Relaxed structures from a DFT study of Sb on Te's site at the perfect screw dislocation in CdTe (F-43m)

They can include metastable forms and reference structures, such as a clean host or a free molecule. Learned potentials proposed many of the starting structures, and made any amorphous part.

The defect in the dipole's cell (Cd288SbTe287, charge -1), relaxed in r2SCAN:
576
Lattice="24.4714 -22.6404 2.3182 23.7863 22.6404 -2.3204 0 0 18.5481" pbc="T T T"
Cd 33.033 11.838 -0.91
Cd 30.348 8.059 -0.798
Cd 16.931 11.754 -0.844
Te 16.926 14.585 -0.796
Te 27.674 7.102 -0.661
Cd 22.297 7.984 -0.654
Te 22.301 10.821 -0.666
Te 30.352 10.899 -0.731
Cd 24.97 11.787 -0.63
Te 24.963 14.623 -0.485
Cd 19.589 15.524 -0.544
Cd 27.63 15.59 -0.531
Te 19.537 18.349 -0.235
Te 27.575 18.421 -0.246
Cd 22.191 19.322 -0.168
Te 2.277 -0.47 0.225
Cd 45.141 0.422 0.328
Cd 4.932 0.509 0.279
Cd 30.555 -3.227 0.364
Cd 14.462 -3.309 0.486
Te 42.487 -0.556 0.462
Te 10.3 -0.442 0.506
Te 4.898 3.336 0.547
Te 36.068 -4.144 0.623
Cd 7.562 4.294 0.748
Cd 39.748 4.186 0.79
Te 7.565 7.126 0.802
Cd 36.072 -6.964 0.916
Cd 37.066 0.415 0.917
Te 37.067 3.259 1.042
Te 39.732 7.032 0.978
Cd 10.25 8.037 1.077
Cd 12.918 11.819 1.139
Cd 34.379 8.027 1.239
Te 12.944 3.247 1.291
Te 15.607 7.022 1.345
Cd 11.919 -6.969 1.402
Cd 12.922 0.412 1.4
Te 34.369 10.872 1.386
Cd 15.628 4.184 1.535
Te 31.691 7.131 1.513
Cd 18.282 7.966 1.546
Te 18.282 10.801 1.484
Te 9.248 -7.958 1.602
Cd 31.693 4.294 1.567
Cd 28.997 11.825 1.601
Te 11.937 -4.133 1.722
Te 20.99 3.253 1.736
Te 23.652 7.06 1.67
Cd 26.323 8.025 1.659
Te 26.326 10.864 1.681
Cd 20.952 11.753 1.65
Cd 38.569 -3.339 1.83
Te 34.435 -0.444 1.803
Te 29.024 3.341 1.77
Cd 23.659 4.223 1.801
Te 20.944 14.586 1.77
Te 28.992 14.663 1.768
Cd 23.608 15.553 1.844
Te 18.357 -0.565 1.861
Cd 6.451 -3.238 1.972
Cd 21.019 0.42 1.991
Cd 29.066 0.511 2.039
Te 26.405 -0.469 2.095
Te 23.55 18.381 2.131
Cd 26.21 19.357 2.098
Te 23.883 -4.262 2.502
Cd 18.533 -3.35 2.526
Cd 26.545 -3.282 2.542
Te 46.517 -0.508 2.618
Te 6.282 -0.447 2.58
Cd 0.917 0.468 2.566
Te 31.946 -4.182 2.703
Cd 23.999 -18.415 2.833
Cd 23.958 -7.09 2.783
Te 15.877 -4.3 2.811
Cd 34.608 -3.191 2.793
Cd 41.071 0.353 2.828
Cd 8.927 0.534 2.829
Te 21.333 -19.383 2.902
Te 26.673 -11.773 2.947
Te 21.29 -8.058 2.857
Te 29.339 -7.973 2.858
Te 23.997 -15.578 2.963
Cd 26.667 -14.61 2.971
Cd 21.298 -10.893 2.981
Cd 29.347 -10.807 3.025
Cd 32.024 -7.022 2.991
Cd 18.624 -14.679 3.09
Te 18.625 -11.84 3.148
Cd 15.924 -7.122 3.107
Te 38.434 -0.665 3.12
Te 41.085 3.208 3.079
Te 8.918 3.356 3.078
Te 34.712 -11.767 3.244
Te 37.388 -7.989 3.288
Cd 38.393 7.999 3.32
Cd 35.719 4.218 3.391
Te 11.589 7.06 3.422
Cd 13.256 -10.819 3.503
Te 35.715 7.065 3.537
Te 14.256 10.834 3.485
Cd 11.593 4.22 3.575
Cd 14.268 7.998 3.639
Te 13.255 -7.977 3.678
Cd 33.033 11.839 3.727
Cd 40.053 -7.118 3.841
Te 14.311 -0.659 3.848
Cd 30.344 8.064 3.843
Cd 16.935 11.74 3.794
Te 16.934 14.571 3.85
Cd 7.883 -7.031 3.947
Te 16.96 3.204 3.879
Te 33.044 3.355 3.873
Te 19.628 7.016 3.877
Te 30.35 10.903 3.908
Cd 19.629 4.178 4.035
Te 27.671 7.107 3.978
Cd 22.298 7.982 3.982
Te 22.303 10.82 3.97
Cd 24.972 11.786 4.006
Te 39.999 -4.299 4.148
Cd 16.957 0.358 4.133
Cd 33.067 0.523 4.11
Te 25.009 3.3 4.134
Cd 27.677 4.269 4.085
Te 24.965 14.622 4.15
Cd 19.596 15.52 4.095
Cd 27.632 15.59 4.105
Cd 10.465 -3.182 4.17
Te 7.821 -4.191 4.251
Te 22.387 -0.509 4.34
Cd 42.649 -3.35 4.419
Te 30.412 -0.444 4.373
Cd 25.051 0.469 4.391
Te 19.538 18.344 4.405
Te 27.579 18.421 4.387
Cd 22.191 19.32 4.469
Cd 22.539 -3.319 4.804
Te 19.88 -4.299 4.862
Te 27.916 -4.217 4.878
Te 2.277 -0.471 4.864
Cd 4.932 0.509 4.916
Cd 30.587 -3.237 4.985
Cd 45.136 0.418 4.966
Te 25.355 -19.341 5.141
Te 25.31 -8.017 5.113
Cd 14.461 -3.31 5.122
Te 42.48 -0.564 5.099
Te 10.3 -0.443 5.143
Cd 19.965 -18.466 5.239
Cd 28.019 -18.369 5.187
Cd 19.943 -7.124 5.172
Cd 27.984 -7.047 5.16
Te 4.897 3.336 5.184
Te 28.019 -15.535 5.292
Cd 22.64 -14.66 5.287
Te 22.648 -11.821 5.297
Cd 25.319 -10.852 5.259
Te 33.377 -7.953 5.346
Te 36.062 -4.136 5.252
Te 19.97 -15.623 5.394
Cd 30.691 -14.572 5.427
Te 30.698 -11.737 5.36
Te 17.275 -8.067 5.418
Cd 39.748 4.178 5.425
Cd 7.562 4.293 5.385
Te 7.565 7.126 5.44
Cd 17.277 -10.903 5.478
Cd 33.382 -10.791 5.541
Cd 36.055 -6.969 5.559
Cd 37.052 0.396 5.554
Te 39.731 7.024 5.614
Te 37.068 3.242 5.671
Cd 10.25 8.035 5.715
Te 14.595 -11.797 5.795
Cd 12.917 11.824 5.775
Te 12.944 3.245 5.928
Cd 34.375 8.028 5.88
Cd 11.918 -6.969 6.039
Cd 12.922 0.41 6.037
Te 15.608 7.016 5.978
Te 34.367 10.872 6.024
Te 31.69 7.125 6.148
Te 18.286 10.793 6.121
Te 9.247 -7.958 6.24
Cd 15.629 4.179 6.171
Cd 31.691 4.286 6.201
Cd 18.284 7.959 6.184
Cd 28.995 11.828 6.24
Te 23.649 7.062 6.309
Cd 26.319 8.028 6.299
Te 26.324 10.866 6.321
Cd 20.954 11.749 6.287
Te 11.935 -4.133 6.359
Te 34.425 -0.452 6.436
Te 20.987 3.255 6.374
Te 29.023 3.335 6.405
Cd 23.656 4.225 6.441
Te 20.951 14.582 6.407
Te 28.991 14.666 6.407
Cd 38.581 -3.311 6.484
Te 18.355 -0.564 6.499
Cd 23.612 15.551 6.481
Cd 6.455 -3.239 6.607
Cd 21.016 0.422 6.629
Te 26.405 -0.471 6.729
Cd 29.067 0.504 6.677
Cd 26.219 19.357 6.731
Te 23.561 18.379 6.761
Te 23.896 -4.26 7.136
Cd 18.529 -3.349 7.165
Cd 26.564 -3.284 7.176
Te 6.282 -0.449 7.217
Cd 0.914 0.466 7.203
Te 31.948 -4.186 7.339
Te 46.513 -0.51 7.255
Cd 23.959 -7.088 7.421
Te 15.874 -4.301 7.448
Te 21.33 -19.387 7.539
Cd 23.996 -18.418 7.47
Te 21.291 -8.058 7.493
Te 29.34 -7.973 7.498
Cd 34.605 -3.191 7.452
Cd 41.069 0.35 7.469
Cd 8.927 0.532 7.466
Te 23.995 -15.581 7.6
Cd 26.665 -14.611 7.608
Te 26.672 -11.775 7.584
Cd 21.298 -10.894 7.617
Cd 32.026 -7.024 7.648
Cd 18.622 -14.683 7.727
Cd 29.346 -10.807 7.666
Cd 15.923 -7.123 7.744
Te 41.083 3.205 7.716
Te 8.918 3.354 7.714
Te 18.625 -11.844 7.785
Te 38.427 -0.657 7.761
Te 34.712 -11.768 7.885
Te 37.384 -7.983 7.92
Cd 35.721 4.208 8.025
Cd 38.392 7.995 7.956
Cd 13.255 -10.82 8.141
Te 11.589 7.055 8.058
Te 14.259 10.824 8.112
Cd 11.593 4.217 8.211
Te 35.716 7.057 8.171
Te 13.254 -7.978 8.315
Cd 14.269 7.991 8.272
Cd 16.935 11.736 8.428
Cd 33.031 11.839 8.366
Cd 40.052 -7.119 8.479
Te 14.311 -0.659 8.486
Te 16.959 3.206 8.519
Te 33.043 3.352 8.506
Te 19.626 7.017 8.519
Cd 30.343 8.063 8.477
Te 30.349 10.902 8.543
Te 16.939 14.564 8.479
Cd 7.883 -7.03 8.585
Te 27.671 7.104 8.614
Cd 22.296 7.983 8.623
Te 22.301 10.82 8.611
Cd 24.969 11.787 8.646
Cd 19.629 4.179 8.676
Cd 27.676 4.267 8.72
Cd 19.597 15.519 8.729
Cd 27.63 15.591 8.745
Te 39.997 -4.303 8.787
Cd 10.464 -3.182 8.808
Cd 16.957 0.359 8.772
Cd 33.066 0.523 8.756
Te 25.008 3.298 8.769
Te 24.963 14.623 8.791
Te 7.819 -4.19 8.889
Te 22.386 -0.51 8.975
Te 30.41 -0.452 9.006
Cd 25.05 0.467 9.026
Te 19.563 18.342 9.028
Te 27.577 18.421 9.028
Cd 42.646 -3.354 9.061
Cd 22.211 19.323 9.099
Cd 22.54 -3.321 9.433
Te 19.881 -4.3 9.497
Te 27.928 -4.216 9.514
Te 2.276 -0.472 9.5
Cd 30.608 -3.245 9.642
Cd 45.133 0.415 9.605
Cd 4.931 0.508 9.553
Te 25.311 -8.017 9.749
Te 42.477 -0.567 9.739
Te 25.352 -19.343 9.777
Cd 28.017 -18.371 9.824
Cd 19.942 -7.125 9.808
Cd 27.984 -7.045 9.801
Cd 14.46 -3.309 9.76
Te 10.3 -0.442 9.78
Te 4.896 3.334 9.82
Cd 19.964 -18.468 9.877
Te 28.017 -15.536 9.929
Cd 22.638 -14.661 9.924
Te 22.647 -11.822 9.933
Cd 25.319 -10.852 9.897
Te 36.046 -4.13 9.874
Te 19.968 -15.625 10.031
Te 30.698 -11.738 9.998
Te 33.382 -7.952 9.992
Cd 7.561 4.29 10.021
Cd 30.69 -14.573 10.065
Cd 17.276 -10.905 10.114
Te 17.274 -8.069 10.054
Cd 39.749 4.176 10.064
Te 7.563 7.121 10.076
Cd 33.382 -10.786 10.183
Cd 36.064 -6.959 10.207
Cd 37.015 0.399 10.225
Te 37.069 3.244 10.31
Te 39.731 7.023 10.25
Te 14.595 -11.801 10.431
Cd 10.248 8.031 10.351
Cd 12.919 11.813 10.402
Cd 34.377 8.025 10.514
Te 12.944 3.246 10.566
Te 15.605 7.021 10.619
Cd 11.918 -6.969 10.676
Cd 12.922 0.411 10.675
Te 34.368 10.87 10.66
Cd 15.627 4.184 10.81
Cd 31.689 4.292 10.831
Te 31.69 7.129 10.782
Cd 18.28 7.965 10.823
Te 18.279 10.798 10.764
Te 9.246 -7.957 10.877
Te 23.65 7.06 10.947
Cd 26.321 8.026 10.936
Cd 20.948 11.752 10.927
Cd 28.995 11.826 10.877
Te 11.935 -4.133 10.997
Te 20.989 3.254 11.013
Te 29.024 3.333 11.038
Te 26.324 10.864 10.958
Te 20.943 14.585 11.049
Te 28.991 14.664 11.045
Cd 38.567 -3.334 11.137
Te 18.357 -0.564 11.137
Te 34.41 -0.493 11.058
Cd 23.659 4.223 11.079
Cd 23.605 15.553 11.12
Cd 6.453 -3.239 11.246
Cd 21.019 0.421 11.267
Cd 29.069 0.5 11.309
Te 26.403 -0.472 11.363
Te 23.555 18.381 11.406
Cd 26.213 19.357 11.373
Te 23.889 -4.263 11.769
Cd 18.531 -3.349 11.801
Cd 26.555 -3.288 11.8
Cd 0.914 0.467 11.84
Te 46.514 -0.51 11.892
Te 6.282 -0.448 11.854
Te 32.008 -4.169 11.965
Cd 23.993 -18.419 12.107
Te 21.289 -8.06 12.129
Te 29.345 -7.971 12.133
Cd 23.957 -7.091 12.056
Te 15.876 -4.301 12.085
Cd 41.063 0.349 12.11
Cd 8.927 0.533 12.103
Te 21.328 -19.389 12.177
Te 23.994 -15.582 12.236
Cd 26.664 -14.611 12.245
Te 26.672 -11.775 12.22
Cd 34.732 -3.216 12.223
Cd 21.297 -10.895 12.254
Cd 29.347 -10.804 12.303
Cd 32.028 -7 12.292
Cd 18.621 -14.684 12.363
Te 18.624 -11.844 12.422
Cd 15.924 -7.123 12.381
Te 38.428 -0.662 12.402
Te 41.083 3.206 12.356
Te 8.918 3.355 12.351
Te 34.711 -11.776 12.521
Te 37.384 -8.008 12.552
Cd 38.393 7.998 12.592
Cd 35.723 4.212 12.665
Te 11.589 7.058 12.697
Cd 13.255 -10.82 12.777
Cd 11.593 4.219 12.849
Te 35.717 7.061 12.808
Te 14.252 10.834 12.758
Cd 14.267 8.002 12.912
Te 13.254 -7.978 12.951
Cd 33.032 11.838 13.001
Cd 40.04 -7.112 13.095
Te 14.312 -0.659 13.123
Te 33.042 3.364 13.134
Cd 30.346 8.059 13.116
Cd 16.927 11.753 13.069
Te 16.922 14.58 13.12
Cd 7.882 -7.031 13.223
Te 16.96 3.207 13.155
Te 19.626 7.018 13.156
Te 22.3 10.821 13.247
Te 30.351 10.899 13.181
Cd 19.629 4.18 13.312
Te 27.674 7.102 13.251
Cd 22.296 7.984 13.259
Cd 24.969 11.787 13.283
Te 40.032 -4.31 13.406
Cd 10.464 -3.182 13.446
Cd 16.958 0.36 13.408
Cd 33.074 0.533 13.364
Te 25.013 3.297 13.407
Cd 27.683 4.263 13.357
Te 24.962 14.623 13.428
Cd 19.581 15.523 13.368
Cd 27.629 15.59 13.381
Te 7.819 -4.19 13.527
Te 22.39 -0.51 13.614
Te 30.414 -0.449 13.636
Cd 42.662 -3.356 13.675
Cd 25.056 0.464 13.664
Te 19.543 18.348 13.675
Te 27.576 18.421 13.667
Cd 22.194 19.321 13.743
Te 19.883 -4.299 14.134
Te 27.91 -4.222 14.14
Cd 22.543 -3.321 14.071
Te 2.277 -0.471 14.136
Cd 30.588 -3.255 14.216
Cd 45.127 0.416 14.241
Cd 4.932 0.509 14.19
Te 25.353 -19.343 14.413
Te 25.307 -8.02 14.385
Cd 19.943 -7.124 14.445
Cd 27.981 -7.052 14.431
Cd 14.461 -3.309 14.397
Te 42.476 -0.567 14.378
Te 10.3 -0.442 14.418
Cd 19.963 -18.467 14.515
Cd 28.017 -18.373 14.46
Cd 25.317 -10.854 14.532
Sb 36.103 -4.111 14.533
Te 4.897 3.335 14.458
Te 28.015 -15.539 14.565
Cd 22.638 -14.662 14.561
Te 22.646 -11.823 14.57
Te 30.693 -11.746 14.634
Te 33.397 -7.964 14.614
Te 19.968 -15.624 14.668
Cd 30.687 -14.578 14.7
Te 17.275 -8.067 14.691
Cd 39.742 4.181 14.699
Cd 7.562 4.292 14.659
Te 7.565 7.124 14.713
Cd 17.277 -10.903 14.751
Cd 33.373 -10.787 14.813
Cd 36.069 -6.858 14.81
Cd 37.024 0.379 14.865
Te 37.069 3.237 14.945
Te 39.731 7.028 14.887
Cd 10.25 8.037 14.988
Te 14.595 -11.798 15.067
Cd 12.92 11.831 15.053
Te 12.944 3.247 15.203
Cd 34.378 8.026 15.151
Cd 11.918 -6.969 15.313
Cd 12.922 0.412 15.312
Te 15.605 7.023 15.255
Te 34.369 10.871 15.297
Cd 15.628 4.185 15.446
Te 31.693 7.122 15.421
Te 18.279 10.802 15.397
Te 9.247 -7.959 15.514
Cd 31.699 4.28 15.474
Cd 18.28 7.968 15.459
Cd 28.996 11.825 15.513
Te 11.936 -4.133 15.633
Te 20.99 3.254 15.648
Te 23.651 7.06 15.583
Cd 26.322 8.025 15.571
Te 26.325 10.864 15.594
Cd 20.948 11.754 15.562
Cd 38.487 -3.322 15.749
Te 34.388 -0.424 15.697
Te 29.03 3.33 15.677
Cd 23.66 4.223 15.714
Te 20.941 14.587 15.682
Te 28.991 14.663 15.681
Te 18.358 -0.564 15.773
Cd 23.604 15.553 15.756
Cd 6.452 -3.238 15.884
Cd 21.02 0.421 15.903
Cd 29.079 0.497 15.941
Te 26.411 -0.471 16.003
Te 23.552 18.381 16.044
Cd 26.211 19.357 16.01
Te 23.894 -4.261 16.407
Cd 18.532 -3.349 16.437
Cd 26.562 -3.286 16.437
Te 46.516 -0.508 16.526
Te 6.282 -0.447 16.491
Cd 0.916 0.468 16.476
Te 31.864 -4.192 16.621
Cd 34.536 -3.262 16.579
Cd 23.996 -18.419 16.743
Cd 23.958 -7.089 16.693
Te 15.876 -4.3 16.722
Cd 41.073 0.378 16.748
Cd 8.928 0.533 16.74
Te 21.331 -19.387 16.813
Te 21.29 -8.058 16.766
Te 29.335 -7.981 16.768
Te 23.994 -15.582 16.873
Cd 26.664 -14.614 16.882
Te 26.667 -11.779 16.858
Cd 21.298 -10.893 16.89
Cd 29.341 -10.812 16.936
Cd 32.025 -7.026 16.886
Cd 18.622 -14.682 17
Cd 15.924 -7.122 17.018
Te 41.092 3.23 16.991
Te 8.919 3.356 16.989
Te 18.625 -11.842 17.058
Te 38.443 -0.622 17.064
Te 34.715 -11.769 17.155
Te 37.381 -7.99 17.183
Cd 38.393 7.999 17.23
Cd 35.726 4.211 17.293
Te 11.59 7.059 17.333
Cd 13.256 -10.82 17.414
Te 35.718 7.061 17.445
Te 14.257 10.833 17.398
Cd 11.593 4.22 17.486
Te 13.255 -7.978 17.588
Cd 14.269 7.999 17.551
Cd 40.027 -7.096 17.744
Te 14.312 -0.658 17.76
Te 16.96 3.207 17.792
Te 33.046 3.366 17.79
Te 19.627 7.018 17.79
Cd 7.882 -7.031 17.859
Cd 19.629 4.18 17.947
Te 40.002 -4.276 18.032
Cd 16.958 0.36 18.044
Cd 33.074 0.533 18.024
Te 25.013 3.297 18.043
Cd 27.683 4.264 17.991
Cd 10.464 -3.182 18.082
Te 7.819 -4.19 18.164
Te 22.39 -0.51 18.25
Cd 42.647 -3.343 18.325
Te 30.414 -0.436 18.29
Cd 25.055 0.465 18.299
Cd 22.543 -3.321 18.706
Te 19.883 -4.299 18.77
Te 27.894 -4.219 18.796
Te 25.308 -8.017 19.024
Te 25.355 -19.341 19.051
Cd 19.973 -18.456 19.15
Cd 28.019 -18.37 19.098
Cd 19.944 -7.124 19.082
Cd 27.983 -7.049 19.066
Te 28.019 -15.536 19.203
Cd 22.643 -14.656 19.198
Te 22.647 -11.818 19.208
Cd 25.318 -10.852 19.17
Te 33.384 -7.948 19.249
Te 19.972 -15.615 19.305
Cd 30.691 -14.572 19.337
Te 30.699 -11.738 19.27
Te 17.275 -8.067 19.328
Cd 17.278 -10.903 19.388
Cd 33.382 -10.783 19.445
Te 14.596 -11.797 19.705
